Relaxed point defects in CdMgCu3In3Si4S16 (P-4)

Each is one defect in a periodic cell, named by the atoms that it adds and removes. Nearby atoms may have rearranged, and its site needn't be the most stable one. Unless it was free, the lattice is the bulk crystal's, which may come from another functional.

Si in place of one Cu atom (Cd4Cu11In12Mg4S64Si17, charge +2, atomic moments summing to 0.6 μB), loosely relaxed in r2SCAN:
112
Lattice="11.3301 0 0 0 11.3301 0 0 0 19.4958" pbc="T T T"
Mg 8.486 2.826 0.002
Cd 5.667 5.666 0.016
Mg 2.847 8.505 0.002
S 1.342 1.571 1.446
S 10.003 4.096 1.443
S 1.331 7.234 1.443
S 9.989 9.758 1.448
S 6.995 1.551 1.47
S 4.348 4.08 1.485
S 6.985 7.251 1.486
S 4.336 9.778 1.473
Si 0.005 2.834 2.503
Si 11.327 8.495 2.503
Si 5.676 2.812 2.552
Si 5.656 8.518 2.553
S 9.962 1.599 3.594
S 1.364 4.06 3.614
S 9.965 7.272 3.611
S 1.372 9.731 3.593
S 4.318 1.61 3.701
S 7.043 4.031 3.658
S 4.285 7.301 3.655
S 7.017 9.722 3.699
In 0.002 0 4.869
Cu 8.524 2.804 4.929
Cu 2.811 2.851 4.932
In 0 5.667 4.908
In 5.663 5.668 4.904
Cu 2.807 8.526 4.93
Cu 8.521 8.48 4.932
In 5.667 11.329 5.017
S 4.029 4.328 6.248
S 7.303 7.002 6.247
S 7.395 1.337 6.328
S 1.531 1.442 6.274
S 9.756 4.239 6.25
S 1.576 7.092 6.251
S 9.801 9.891 6.273
S 3.936 9.994 6.328
Si 2.794 0.133 7.335
Si 8.521 5.612 7.293
Si 2.813 5.722 7.295
Si 8.538 11.199 7.334
S 4.227 1.252 8.421
S 7.131 4.419 8.413
S 1.456 4.49 8.392
S 9.878 6.842 8.393
S 4.204 6.916 8.412
S 7.106 10.08 8.422
S 9.946 1.101 8.577
S 1.387 10.232 8.58
In 2.989 3.026 9.639
In 8.345 8.306 9.639
Cu 5.666 0.001 9.725
Cu 0.002 5.666 9.706
Cu 5.668 5.668 9.69
In 8.453 2.896 9.851
In 2.881 8.436 9.852
Si 0.001 0.003 9.968
S 1.317 1.603 10.94
S 10.016 9.729 10.941
S 6.865 1.448 11.054
S 10.133 4.24 11.058
S 4.499 4.273 11.102
S 1.202 7.09 11.058
S 6.836 7.06 11.104
S 4.468 9.885 11.056
Si 5.668 2.832 12.176
Si 11.32 2.872 12.168
Si 0.013 8.458 12.165
Si 5.666 8.501 12.177
S 4.279 1.608 13.219
S 9.973 1.582 13.169
S 1.391 4.039 13.228
S 7.058 4.026 13.249
S 4.275 7.307 13.249
S 9.942 7.293 13.228
S 1.357 9.749 13.17
S 7.055 9.724 13.22
Cu 8.531 2.799 14.543
In 5.666 5.666 14.548
Cu 2.8 8.533 14.542
In 0.003 0.003 14.594
In 5.665 0.001 14.556
Cu 2.845 2.821 14.562
In 0.001 5.665 14.573
Cu 8.487 8.51 14.563
S 7.289 1.355 15.844
S 4.056 4.307 15.847
S 1.608 7.04 15.849
S 7.275 7.024 15.848
S 4.043 9.976 15.844
S 1.604 1.376 15.867
S 9.724 4.291 15.85
S 9.729 9.957 15.865
Si 2.835 0.008 16.966
Si 2.839 5.674 16.956
Si 8.491 5.657 16.956
Si 8.495 11.323 16.966
S 4.104 1.339 18.024
S 9.752 1.324 18.037
S 1.58 4.34 18.023
S 7.229 4.334 18.034
S 4.102 6.996 18.034
S 9.751 6.991 18.023
S 1.579 10.005 18.036
S 7.227 9.993 18.025
Cd 5.664 0 19.488
Mg 2.847 2.843 19.49
Cd 0.001 5.666 19.474
Mg 8.484 8.488 19.49
Cd 0.001 11.329 19.493

Si in place of one Mg atom (Cd4Cu12In12Mg3S64Si17, charge +1, atomic moments summing to 0.6 μB), loosely relaxed in r2SCAN:
112
Lattice="11.3301 0 0 0 11.3301 0 0 0 19.4958" pbc="T T T"
Cd 5.666 0.002 0.046
Mg 8.502 2.833 0.006
Si 2.693 2.875 0.082
S 4.334 3.935 1.336
S 10.081 4.055 1.41
S 1.329 7.235 1.432
S 6.97 7.212 1.438
S 4.321 9.741 1.448
S 1.395 1.498 1.451
S 7.044 1.53 1.474
S 9.974 9.738 1.47
Si 0.053 2.833 2.548
Si 5.649 8.472 2.534
Si 11.326 8.481 2.534
Si 5.696 2.756 2.553
S 4.315 1.569 3.639
S 10.022 1.589 3.599
S 1.413 4.06 3.614
S 7.012 4.061 3.597
S 4.29 7.232 3.612
S 9.974 7.242 3.618
S 1.36 9.716 3.614
S 7.015 9.698 3.619
Cu 2.855 2.817 4.934
Cu 8.516 2.827 4.884
Cu 2.835 8.484 4.906
Cu 8.505 8.482 4.907
In 0.014 5.654 4.965
In 5.665 5.661 4.981
In 0.013 11.305 4.984
In 5.677 11.293 4.989
S 7.308 1.37 6.229
S 9.71 4.278 6.24
S 1.628 1.372 6.258
S 4.051 4.277 6.269
S 1.63 7.035 6.251
S 7.295 7.037 6.252
S 4.034 9.934 6.26
S 9.705 9.94 6.252
Si 8.505 5.66 7.346
Si 8.505 11.327 7.346
Si 2.836 5.661 7.353
Si 2.836 11.324 7.353
S 4.215 1.212 8.432
S 9.877 1.216 8.432
S 7.127 4.448 8.434
S 1.455 4.452 8.437
S 4.213 6.882 8.434
S 9.878 6.881 8.431
S 1.456 10.11 8.436
S 7.126 10.112 8.431
In 2.835 2.832 9.741
In 8.5 2.832 9.75
Cu 0.009 5.684 9.748
Cu 5.68 5.678 9.745
In 2.838 8.498 9.747
Cu 5.67 11.321 9.741
Cu 11.327 11.324 9.744
In 8.502 8.496 9.75
S 1.216 1.457 11.059
S 6.881 1.455 11.06
S 4.45 4.216 11.055
S 10.117 4.216 11.056
S 1.229 7.128 11.079
S 6.878 7.135 11.08
S 4.443 9.885 11.067
S 10.119 9.876 11.071
Si 0 2.837 12.135
Si 5.664 2.837 12.132
Si 0.011 8.507 12.155
Si 5.661 8.519 12.155
S 4.277 1.625 13.223
S 9.941 1.637 13.232
S 1.381 4.049 13.227
S 7.05 4.043 13.223
S 9.952 7.305 13.245
S 4.287 7.34 13.29
S 1.384 9.724 13.266
S 7.041 9.723 13.257
In 5.671 0.033 14.515
In 11.302 0.008 14.515
Cu 2.837 2.843 14.542
In 0 5.672 14.506
In 5.688 5.677 14.499
Cu 8.494 2.845 14.564
Cu 8.493 8.503 14.573
Cu 2.867 8.582 14.626
S 4.097 4.295 15.839
S 1.552 1.42 15.864
S 7.245 1.392 15.886
S 9.745 4.308 15.865
S 1.612 7.029 15.855
S 7.271 7.023 15.874
S 9.71 9.988 15.876
S 4.067 10.105 15.984
Si 2.861 5.66 16.89
Si 8.509 5.663 16.949
Si 8.479 0.021 16.957
Si 2.719 0.075 16.993
S 9.752 1.343 18.039
S 1.59 4.285 17.962
S 7.254 4.327 18.038
S 4.069 6.977 18.035
S 9.762 6.996 18.039
S 1.529 10.014 18.045
S 7.213 10.028 18.049
S 3.882 1.459 18.289
Cd 5.664 5.661 19.449
Cd 0.029 5.669 19.454
Mg 2.82 8.501 19.478
Mg 8.475 8.488 19.489
Cd 11.257 11.296 19.49

Si in place of one Cd atom (Cd3Cu12In12Mg4S64Si17, charge +2), relaxed in r2SCAN:
112
Lattice="11.3301 0 0 0 11.3301 0 0 0 19.4958" pbc="T T T"
Mg 8.467 2.832 0.031
Cd 0.002 5.667 0.034
Cd 5.666 5.665 0.002
Mg 2.864 8.498 0.031
S 1.093 1.406 1.222
S 10.237 9.921 1.226
S 6.969 1.556 1.432
S 4.36 9.774 1.433
S 4.307 4.084 1.454
S 9.942 4.095 1.468
S 1.389 7.237 1.47
S 7.025 7.246 1.455
Si 5.637 2.813 2.533
Si 11.163 2.758 2.542
Si 5.693 8.517 2.533
Si 0.168 8.573 2.548
S 1.315 3.907 3.524
S 10.011 7.423 3.522
S 9.892 1.493 3.636
S 4.277 1.561 3.594
S 7 4.035 3.617
S 4.329 7.295 3.615
S 1.442 9.841 3.635
S 7.054 9.77 3.592
Cu 2.825 2.797 4.896
Cu 8.469 2.809 4.924
In 0 5.668 4.852
Cu 2.862 8.521 4.925
Cu 8.503 8.534 4.898
In 5.666 -0.001 4.977
In 5.665 5.665 4.961
In 0.001 0 5.078
S 4.027 4.271 6.21
S 9.709 4.313 6.167
S 1.619 7.018 6.17
S 7.304 7.058 6.21
S 1.63 1.399 6.291
S 7.273 1.378 6.276
S 9.699 9.934 6.291
S 4.057 9.953 6.276
Si 2.819 5.648 7.312
Si 8.511 5.682 7.312
Si 2.845 0.002 7.372
Si 8.484 11.329 7.373
S 4.219 1.221 8.448
S 9.867 1.221 8.438
S 1.45 4.442 8.412
S 7.135 4.467 8.405
S 4.195 6.863 8.405
S 9.882 6.888 8.411
S 1.464 10.109 8.439
S 7.109 10.109 8.448
In 2.841 2.849 9.748
In 8.482 2.841 9.747
Cu 0.001 5.665 9.722
Cu 5.665 5.665 9.744
In 2.848 8.488 9.748
In 8.489 8.481 9.747
Cu 11.329 11.329 9.745
Cu 5.664 -0.001 9.767
S 10.106 4.223 11.049
S 6.89 1.446 11.083
S 1.221 1.462 11.058
S 4.464 4.198 11.091
S 1.225 7.108 11.051
S 6.865 7.134 11.091
S 4.44 9.882 11.084
S 10.107 9.867 11.059
Si 11.327 2.846 12.118
Si 0.003 8.484 12.119
Si 5.681 2.818 12.175
Si 5.649 8.511 12.178
S 9.936 1.632 13.209
S 1.374 4.056 13.222
S 9.954 7.274 13.22
S 1.397 9.697 13.207
S 4.315 1.623 13.328
S 7.054 4.022 13.286
S 4.272 7.306 13.284
S 7.019 9.707 13.327
In 0.002 11.329 14.418
In -0.001 5.667 14.52
In 5.664 5.667 14.531
Cu 8.531 2.826 14.595
Cu 2.809 2.863 14.563
Cu 2.799 8.504 14.594
Cu 8.523 8.467 14.564
In 5.666 11.328 14.64
S 1.489 1.444 15.861
S 4.039 4.328 15.879
S 9.769 4.276 15.904
S 7.291 7.003 15.879
S 1.561 7.054 15.903
S 9.841 9.888 15.861
S 7.42 1.315 15.977
S 3.913 10.011 15.976
Si 2.758 0.167 16.945
Si 8.573 11.161 16.949
Si 8.516 5.64 16.959
Si 2.815 5.692 16.959
S 4.088 1.389 18.026
S 7.251 4.31 18.045
S 4.082 7.021 18.045
S 7.24 9.94 18.028
S 1.559 4.359 18.061
S 9.772 6.972 18.063
S 9.918 1.097 18.273
S 1.415 10.235 18.272
Cd 5.664 0 19.455
Mg 2.829 2.863 19.469
Mg 8.5 8.468 19.47
Si -0.001 11.328 19.492

Si in place of one Cd atom (Cd3Cu12In12Mg4S64Si17, charge +1, atomic moments summing to 0.6 μB), loosely relaxed in r2SCAN:
112
Lattice="11.3301 0 0 0 11.3301 0 0 0 19.4958" pbc="T T T"
Si 11.326 0.013 0.027
Mg 8.492 2.821 0.009
Cd -0.001 5.666 0.039
Cd 5.666 5.668 0.003
Mg 2.836 8.509 0.014
S 1.201 1.509 1.309
S 10.155 9.814 1.304
S 6.975 1.561 1.425
S 4.357 9.768 1.427
S 4.321 4.094 1.461
S 9.962 4.09 1.47
S 1.377 7.229 1.473
S 7.015 7.24 1.457
Si 5.649 2.815 2.528
Si 11.248 2.793 2.539
Si 0.09 8.524 2.542
Si 5.685 8.514 2.527
S 9.935 1.542 3.631
S 4.288 1.574 3.605
S 1.332 3.983 3.578
S 7.011 4.032 3.624
S 4.324 7.295 3.622
S 10 7.342 3.578
S 1.399 9.781 3.635
S 7.047 9.754 3.605
Cu 2.827 2.806 4.903
Cu 8.484 2.813 4.929
In -0.001 5.664 4.918
In 5.667 5.664 4.946
Cu 2.851 8.511 4.93
Cu 8.507 8.523 4.903
In 0.002 11.327 5.03
In 5.667 11.329 4.966
S 4.034 4.281 6.219
S 9.708 4.289 6.22
S 1.625 7.035 6.218
S 7.299 7.046 6.218
S 1.627 1.39 6.279
S 7.278 1.371 6.271
S 9.706 9.938 6.281
S 4.054 9.957 6.272
Si 2.833 5.659 7.322
Si 8.501 5.669 7.321
Si 2.844 0.006 7.365
Si 8.488 11.322 7.365
S 4.218 1.222 8.448
S 9.863 1.213 8.444
S 1.461 4.448 8.418
S 7.122 4.459 8.416
S 4.21 6.869 8.418
S 9.871 6.881 8.418
S 1.468 10.115 8.444
S 7.113 10.106 8.448
Cu 0.001 0 9.748
In 2.841 2.847 9.748
In 8.481 2.838 9.745
Cu 0.001 5.665 9.72
Cu 5.669 5.664 9.746
In 2.849 8.489 9.746
In 8.489 8.481 9.748
Cu 5.665 -0.001 9.765
S 10.104 4.222 11.045
S 1.226 7.108 11.047
S 1.214 1.471 11.056
S 6.882 1.455 11.077
S 4.456 4.21 11.081
S 6.871 7.122 11.084
S 4.445 9.876 11.077
S 10.112 9.862 11.055
Si 11.32 2.849 12.126
Si 0.006 8.483 12.124
Si 5.669 2.829 12.167
Si 5.656 8.504 12.168
S 9.937 1.63 13.213
S 1.368 4.057 13.224
S 9.96 7.276 13.225
S 1.389 9.7 13.214
S 4.293 1.625 13.28
S 7.046 4.027 13.276
S 4.281 7.305 13.279
S 7.031 9.707 13.284
In -0.001 0 14.456
In 5.664 5.666 14.54
In 11.327 5.665 14.534
In 5.658 -0.001 14.588
Cu 8.52 2.822 14.589
Cu 2.818 2.855 14.557
Cu 2.805 8.509 14.592
Cu 8.509 8.477 14.557
S 7.348 1.328 15.924
S 1.532 1.411 15.854
S 4.038 4.326 15.872
S 9.755 4.28 15.893
S 1.572 7.05 15.894
S 7.288 7.007 15.873
S 9.793 9.924 15.852
S 3.967 10.006 15.934
Si 8.542 11.234 16.945
Si 2.782 0.107 16.954
Si 8.511 5.644 16.961
Si 2.817 5.687 16.963
S 4.093 1.381 18.018
S 7.248 4.318 18.047
S 4.08 7.015 18.049
S 7.242 9.957 18.019
S 1.564 4.357 18.061
S 9.764 6.973 18.059
S 9.85 1.159 18.183
S 1.473 10.191 18.211
Cd 5.664 0 19.443
Mg 2.84 2.861 19.481
Mg 8.498 8.477 19.481

Si in place of one In atom (Cd4Cu12In11Mg4S64Si17, charge +1), relaxed in r2SCAN:
112
Lattice="11.3301 0 0 0 11.3301 0 0 0 19.4958" pbc="T T T"
Cd 5.663 0.002 0.022
Mg 2.856 2.827 0.009
Mg 8.488 2.804 0.029
Cd 5.663 5.665 0.025
Mg 2.835 8.528 0.026
Mg 8.467 8.506 0.009
Cd 11.328 5.664 0.155
S 1.396 1.492 1.472
S 7.015 1.541 1.516
S 4.356 4.07 1.491
S 6.962 7.267 1.489
S 4.305 9.797 1.512
S 9.928 9.843 1.47
S 10.03 3.957 1.568
S 1.288 7.38 1.564
Si 0.118 2.75 2.578
Si 5.685 2.817 2.574
Si 5.634 8.521 2.571
Si 11.204 8.587 2.579
S 1.406 4.061 3.636
S 9.919 7.27 3.634
S 4.317 1.594 3.679
S 7.045 4.059 3.659
S 4.278 7.279 3.661
S 7.005 9.743 3.675
S 10.173 1.47 3.84
S 1.153 9.869 3.837
Cu 2.81 2.818 4.926
In 11.329 5.667 4.938
Cu 8.505 8.511 4.916
In 5.662 0.003 5.021
Si 11.324 0.002 4.965
Cu 8.501 2.828 4.973
In 5.66 5.668 4.982
Cu 2.805 8.522 4.959
S 1.466 1.165 6.077
S 9.855 10.167 6.076
S 7.281 1.428 6.29
S 4.032 4.262 6.27
S 9.727 4.304 6.253
S 1.601 7.03 6.252
S 7.29 7.072 6.269
S 4.04 9.907 6.287
Si 8.576 0.116 7.339
Si 2.81 5.642 7.347
Si 8.514 5.69 7.344
Si 2.75 11.22 7.338
S 4.089 1.201 8.349
S 7.241 10.132 8.35
S 1.426 4.424 8.418
S 7.146 4.471 8.43
S 4.185 6.861 8.427
S 9.897 6.907 8.418
S 9.932 1.287 8.458
S 1.394 10.049 8.457
Cu 5.665 0.004 9.627
Cu 5.665 5.665 9.733
Cu 11.328 5.668 9.743
Cu 11.326 0.001 9.774
In 2.808 2.838 9.767
In 8.496 2.865 9.786
In 2.835 8.468 9.784
In 8.521 8.496 9.769
S 6.846 1.456 11.005
S 4.441 4.21 11.045
S 6.889 7.122 11.044
S 4.488 9.875 11.002
S 1.218 1.453 11.084
S 10.119 4.223 11.081
S 1.212 7.109 11.083
S 10.112 9.879 11.088
Si 5.654 2.83 12.137
Si 5.679 8.503 12.136
Si 0.003 2.839 12.167
Si 0.001 8.494 12.17
S 4.284 1.624 13.237
S 9.95 1.628 13.248
S 7.031 4.038 13.234
S 4.301 7.293 13.233
S 1.384 9.707 13.248
S 7.05 9.709 13.236
S 1.382 4.046 13.255
S 9.949 7.287 13.255
In 0.002 0.001 14.545
In 5.666 0 14.533
Cu 2.845 2.842 14.58
Cu 8.498 2.848 14.57
In 0.003 5.668 14.553
In 5.666 5.666 14.557
Cu 2.84 8.488 14.569
Cu 8.493 8.495 14.582
S 1.606 1.368 15.876
S 7.266 1.364 15.863
S 4.051 4.317 15.901
S 9.733 4.303 15.887
S 1.599 7.034 15.887
S 7.284 7.015 15.898
S 4.066 9.968 15.866
S 9.726 9.968 15.878
Si 2.838 0.001 16.954
Si 8.49 0.003 16.956
Si 2.821 5.682 16.994
Si 8.508 5.651 16.997
S 4.098 1.324 18.047
S 9.748 1.339 18.041
S 1.579 9.997 18.038
S 7.227 10.011 18.047
S 7.244 4.328 18.085
S 1.568 4.379 18.131
S 4.083 7.005 18.085
S 9.759 6.955 18.134
Cd 11.329 0.002 19.455

In in place of one S atom (Cd4Cu12In13Mg4S63Si16, charge +1), loosely relaxed in r2SCAN:
112
Lattice="11.3301 0 0 0 11.3301 0 0 0 19.4958" pbc="T T T"
Mg 2.849 8.496 0.013
Mg 8.522 8.507 0.01
S 7.016 1.484 1.39
S 4.385 4.062 1.44
S 10.092 4.059 1.375
S 7.002 7.235 1.432
S 1.407 1.529 1.462
S 1.363 7.205 1.461
S 4.327 9.746 1.515
S 10.049 9.743 1.479
Si 5.806 2.853 2.443
Si 0.056 2.81 2.48
Si 0.034 8.456 2.539
Si 5.68 8.463 2.545
S 7.284 4.098 3.325
S 10.016 1.608 3.593
S 1.391 4.077 3.593
S 9.988 7.24 3.634
S 7.084 9.701 3.601
S 4.496 1.701 3.739
S 4.388 7.227 3.697
S 1.395 9.648 3.688
Cu 2.633 2.485 4.62
Cu 8.507 2.863 4.834
In 5.887 5.514 4.826
Cu 8.55 8.498 4.933
In 11.31 11.279 4.895
In 11.31 5.633 4.981
Cu 2.864 8.404 4.973
In 5.755 11.24 4.963
S 1.553 1.41 6.242
S 7.32 1.407 6.196
S 7.303 7.058 6.219
S 9.673 4.271 6.268
S 1.694 6.867 6.267
S 4.028 9.994 6.259
S 9.722 9.972 6.28
In 4.419 3.781 6.521
Si 8.516 0.05 7.344
Si 2.833 0.066 7.311
Si 8.469 5.688 7.329
Si 2.698 5.466 7.561
S 4.189 1.439 8.342
S 9.868 1.279 8.437
S 7.064 4.464 8.433
S 7.102 10.185 8.399
S 4.107 6.805 8.489
S 9.824 6.884 8.457
S 1.497 10.227 8.468
S 1.227 4.401 8.654
Cu 5.624 0.103 9.675
In 8.459 8.545 9.729
Cu 11.284 0.04 9.755
In 8.46 2.847 9.781
Cu 5.636 5.695 9.778
In 2.807 8.51 9.755
In 2.715 2.875 9.93
Cu 11.167 5.715 9.882
S 6.86 7.171 11.049
S 4.438 9.931 10.993
S 10.076 9.905 11.045
S 6.84 1.473 11.062
S 4.432 4.23 11.1
S 1.17 7.165 11.069
S 1.148 1.424 11.153
S 10.002 4.212 11.169
Si 5.645 8.562 12.122
Si 5.642 2.844 12.183
Si 11.255 2.829 12.215
Si 11.292 8.542 12.157
S 1.329 4.05 13.248
S 4.262 7.345 13.197
S 9.919 7.319 13.233
S 1.35 9.743 13.235
S 7.03 9.756 13.215
S 4.264 1.625 13.251
S 9.894 1.606 13.292
S 7.023 4.055 13.255
In 5.644 5.719 14.501
In 11.305 5.706 14.537
Cu 2.805 8.523 14.55
In 5.655 0.015 14.555
In 11.315 0.009 14.572
Cu 2.807 2.848 14.564
Cu 8.459 2.847 14.606
Cu 8.461 8.527 14.554
S 4.06 4.334 15.822
S 1.597 1.37 15.879
S 7.248 1.363 15.902
S 9.72 4.323 15.862
S 1.595 7.047 15.858
S 7.249 7.045 15.856
S 4.053 9.968 15.855
S 9.713 9.96 15.868
Si 2.838 5.682 16.931
Si 8.483 5.68 16.944
Si 2.831 11.328 16.951
Si 8.491 11.319 16.965
S 4.106 1.32 18.021
S 9.771 1.309 18.036
S 1.6 4.335 18.015
S 7.243 4.341 18.036
S 4.091 7.01 18.024
S 9.748 7.009 18.022
S 1.589 9.992 18.044
S 7.244 9.974 18.04
Cd 0.032 5.697 19.427
Mg 2.86 2.829 19.466
Mg 8.509 2.82 19.469
Cd 5.662 5.679 19.462
Cd 0.02 11.323 19.488
Cd 5.624 11.261 19.462

In in place of one S atom (Cd4Cu12In13Mg4S63Si16, charge +3), loosely relaxed in r2SCAN:
112
Lattice="11.3301 0 0 0 11.3301 0 0 0 19.4958" pbc="T T T"
Mg 8.504 8.518 0.044
S 1.364 1.543 1.442
S 6.992 1.515 1.43
S 4.355 4.094 1.45
S 10.01 4.068 1.427
S 1.337 7.226 1.457
S 6.948 7.255 1.478
S 4.286 9.802 1.469
S 10.042 9.802 1.476
Si 0.016 2.806 2.472
Si 5.684 2.804 2.476
Si 0.02 8.502 2.512
Si 5.632 8.553 2.511
S 7.12 4.002 3.536
S 10.005 1.585 3.613
S 1.372 4.073 3.564
S 4.306 7.264 3.639
S 9.918 7.305 3.578
S 7.01 9.738 3.633
S 4.316 1.649 3.652
S 1.408 9.625 3.715
In 5.815 5.639 4.755
In 11.249 5.637 4.761
In 5.659 0.011 4.923
Cu 8.524 2.778 4.89
Cu 2.807 2.869 4.88
Cu 8.499 8.537 4.92
In 0.017 11.302 4.907
Cu 2.808 8.221 5.092
S 3.961 4.498 6.11
S 7.268 1.405 6.24
S 9.724 4.277 6.228
S 7.287 7.028 6.205
S 4.009 9.989 6.244
S 1.622 1.418 6.255
S 9.711 9.974 6.265
S 1.305 7.084 6.415
Si 3.204 6.324 6.753
Si 8.474 0.025 7.303
Si 8.471 5.658 7.311
Si 2.84 0.029 7.364
In 0.657 3.541 8.302
S 9.854 1.245 8.449
S 4.21 1.302 8.414
S 7.098 4.412 8.364
S 9.822 6.919 8.387
S 4.231 6.962 8.448
S 1.445 10.151 8.426
S 7.108 10.189 8.452
Cu 5.688 5.618 9.697
In 8.436 8.53 9.748
Cu 11.228 11.208 9.703
Cu 5.625 0.094 9.8
In 8.411 2.819 9.757
In 2.785 8.546 9.765
Cu 10.942 5.874 9.996
In 3.427 1.95 10.685
S 1.034 1.567 10.839
S 1.209 7.093 11.036
S 6.837 7.109 11.009
S 4.496 4.185 11.059
S 10.025 4.187 11.091
S 10.072 9.844 11.081
S 4.433 9.886 11.062
S 6.9 1.475 11.158
Si 5.65 8.478 12.147
Si 11.301 2.856 12.21
Si 5.805 2.98 12.235
Si 11.319 8.474 12.157
S 4.335 1.714 13.234
S 1.379 4.071 13.206
S 9.951 7.247 13.223
S 4.271 7.266 13.213
S 1.377 9.708 13.195
S 7.055 9.683 13.194
S 9.95 1.611 13.252
S 7.148 4.142 13.329
Cu 2.815 8.484 14.532
Cu 8.507 8.478 14.546
Cu 8.548 2.827 14.624
Cu 2.81 2.864 14.56
In 5.665 5.728 14.612
In 11.326 5.668 14.593
In -0.001 11.299 14.558
In 5.699 11.258 14.556
S 7.262 1.347 15.844
S 1.609 1.359 15.827
S 9.719 9.945 15.849
S 4.044 9.956 15.819
S 4.061 4.31 15.854
S 9.752 4.306 15.92
S 1.609 7.035 15.863
S 7.289 7.061 15.896
Si 2.839 0.004 16.932
Si 8.497 11.312 16.95
Si 2.835 5.672 16.962
Si 8.502 5.678 16.99
S 4.107 1.332 17.994
S 9.755 1.327 18.003
S 1.583 4.332 18.029
S 7.229 4.335 18.031
S 4.098 7.009 18.023
S 1.58 9.999 17.999
S 7.245 9.979 18.031
S 9.751 7.013 18.072
Cd 0.016 0.011 19.439
Cd 5.646 11.305 19.446
Mg 2.855 2.827 19.471
Mg 8.483 2.81 19.469
Cd 0.006 5.659 19.469
Cd 5.664 5.674 19.468
Mg 2.826 8.503 19.477

In in place of one S atom (Cd4Cu12In13Mg4S63Si16, charge -1), loosely relaxed in r2SCAN:
112
Lattice="11.3301 0 0 0 11.3301 0 0 0 19.4958" pbc="T T T"
Cd 0.022 5.696 0.001
Cd 5.69 5.703 0.014
Mg 2.872 8.516 0.011
S 1.361 1.589 1.439
S 7.038 1.571 1.425
S 4.375 4.093 1.435
S 10.039 4.098 1.439
S 7.042 7.28 1.439
S 4.386 9.797 1.428
S 10.007 9.817 1.413
S 1.334 7.29 1.451
Si 0.039 2.848 2.53
Si 5.719 2.84 2.509
Si 5.719 8.549 2.52
Si 0.009 8.58 2.508
S 7.089 4.093 3.549
S 4.366 1.61 3.605
S 10.014 1.618 3.627
S 1.389 4.072 3.625
S 4.36 7.317 3.578
S 9.977 7.351 3.59
S 1.379 9.833 3.557
S 7.065 9.776 3.634
Cu 2.879 8.61 4.804
Cu 2.905 2.855 4.903
Cu 8.519 2.86 4.872
In 5.71 5.688 4.905
In 0.07 5.788 4.888
Cu 8.534 8.552 4.935
In 5.707 0.04 4.997
In 0.061 0.055 4.999
S 9.709 4.388 6.135
S 1.728 7.14 6.084
S 4.137 4.309 6.173
S 7.303 7.081 6.235
S 4.056 9.973 6.208
S 1.694 1.432 6.289
S 7.349 1.428 6.253
S 9.755 9.996 6.271
Si 2.742 5.58 7.238
Si 8.496 5.703 7.332
Si 2.916 0.018 7.386
Si 8.534 0.038 7.36
In 0.711 4.269 8.343
S 7.161 4.458 8.432
S 4.153 6.798 8.407
S 1.485 10.148 8.441
S 7.118 10.163 8.408
S 4.311 1.151 8.461
S 9.897 1.227 8.499
S 9.829 6.948 8.452
In 2.757 2.855 9.639
Cu 5.629 5.631 9.739
In 2.813 8.425 9.677
In 8.425 8.542 9.742
Cu 0.037 0.016 9.821
In 8.484 2.832 9.807
Cu 5.669 11.273 9.81
Cu 10.85 5.754 10.071
S 1.163 7.044 11.026
S 6.859 7.103 11.045
S 6.89 1.418 11.104
S 4.482 4.172 11.095
S 4.41 9.81 11.053
S 10.109 9.837 11.063
S 1.21 1.334 11.276
S 9.945 4.139 11.352
Si 11.308 8.437 12.132
Si 5.636 8.456 12.142
Si 11.304 2.721 12.245
Si 5.66 2.817 12.162
S 4.272 7.241 13.245
S 1.372 9.616 13.236
S 7.019 9.67 13.233
S 4.281 1.595 13.256
S 1.355 3.997 13.278
S 7.043 3.993 13.302
S 9.933 7.251 13.254
S 9.901 1.558 13.358
In 5.656 5.625 14.526
In 11.323 5.627 14.538
In 0.018 11.264 14.507
In 5.657 11.308 14.517
Cu 2.838 2.811 14.581
Cu 8.471 2.804 14.644
Cu 2.834 8.452 14.576
Cu 8.477 8.474 14.564
S 1.598 1.318 15.856
S 7.231 1.326 15.901
S 4.058 4.285 15.887
S 9.722 4.288 15.897
S 1.591 7.002 15.879
S 7.253 7.002 15.869
S 4.063 9.94 15.861
S 9.723 9.93 15.865
Si 2.835 11.306 16.943
Si 8.5 11.302 16.941
Si 2.833 5.654 16.964
Si 8.495 5.661 16.962
S 4.089 1.321 18.015
S 9.759 1.318 18.009
S 4.091 6.989 18.046
S 9.766 6.993 18.029
S 1.588 9.986 18.048
S 7.244 9.979 18.031
S 1.581 4.333 18.062
S 7.246 4.344 18.067
Cd 0.033 0.038 19.463
Cd 5.698 0.029 19.453
Mg 2.868 2.837 19.487
Mg 8.537 2.837 19.48
Mg 8.536 8.517 19.473
